Relaxed crystal structures

Na3BO3 (P21/c), relaxed in r2SCAN+rVV10:
{"group": "P2_1/c", "cell": {"a": 7.185, "b": 4.895, "c": 9.198, "beta": 105.17}, "sites": [["Na", "4e", 0.0124, 0.2926, 0.3599], ["Na", "4e", 0.2994, 0.6623, 0.4622], ["Na", "4e", 0.3973, 0.0475, 0.2997], ["B", "4e", 0.2259, 0.1026, 0.6138], ["O", "4e", 0.0632, 0.2611, 0.1268], ["O", "4e", 0.2935, 0.628, 0.2009], ["O", "4e", 0.332, 0.1995, 0.5174]]}

Zn3BN3 (P63/mmc), relaxed in r2SCAN+rVV10:
{"group": "P6_3/mmc", "cell": {"a": 3.387, "c": 16.229}, "sites": [["Zn", "2b", 0, 0, 0.25], ["Zn", "4f", "1/3", "2/3", 0.1245], ["B", "2a", 0, 0, 0], ["N", "2c", "1/3", "2/3", 0.25], ["N", "4e", 0, 0, 0.0826]]}

Mg3BN3 (P63/m), relaxed in r2SCAN+rVV10:
{"group": "P6_3/m", "cell": {"a": 6.027, "c": 4.461}, "sites": [["Mg", "6h", 0.3536, 0.2757, 0.25], ["B", "2c", "1/3", "2/3", 0.25], ["N", "6h", 0.0978, 0.4064, 0.25]]}

Li3BO3 (P63/m), relaxed in r2SCAN+rVV10:
{"group": "P6_3/m", "cell": {"a": 5.615, "c": 4.296}, "sites": [["Li", "6h", 0.3453, 0.2608, 0.25], ["B", "2c", "1/3", "2/3", 0.25], ["O", "6h", 0.1029, 0.4069, 0.25]]}

K3BO3 (P21/c), relaxed in r2SCAN+rVV10:
{"group": "P2_1/c", "cell": {"a": 8.262, "b": 5.226, "c": 10.56, "beta": 103.06}, "sites": [["K", "4e", 0.0255, 0.2375, 0.3517], ["K", "4e", 0.2588, 0.6335, 0.4847], ["K", "4e", 0.4074, 0.0293, 0.3138], ["B", "4e", 0.2301, 0.1252, 0.6256], ["O", "4e", 0.0933, 0.2173, 0.1196], ["O", "4e", 0.2806, 0.5473, 0.2281], ["O", "4e", 0.3192, 0.1401, 0.5287]]}

Be3BN3 (P63), relaxed in r2SCAN+rVV10:
{"group": "P6_3", "cell": {"a": 4.891, "c": 4.764}, "sites": [["Be", "6c", 0.3276, 0.2784, 0.323], ["B", "2b", "1/3", "2/3", 0.1921], ["N", "6c", 0.0443, 0.3637, 0.191]]}
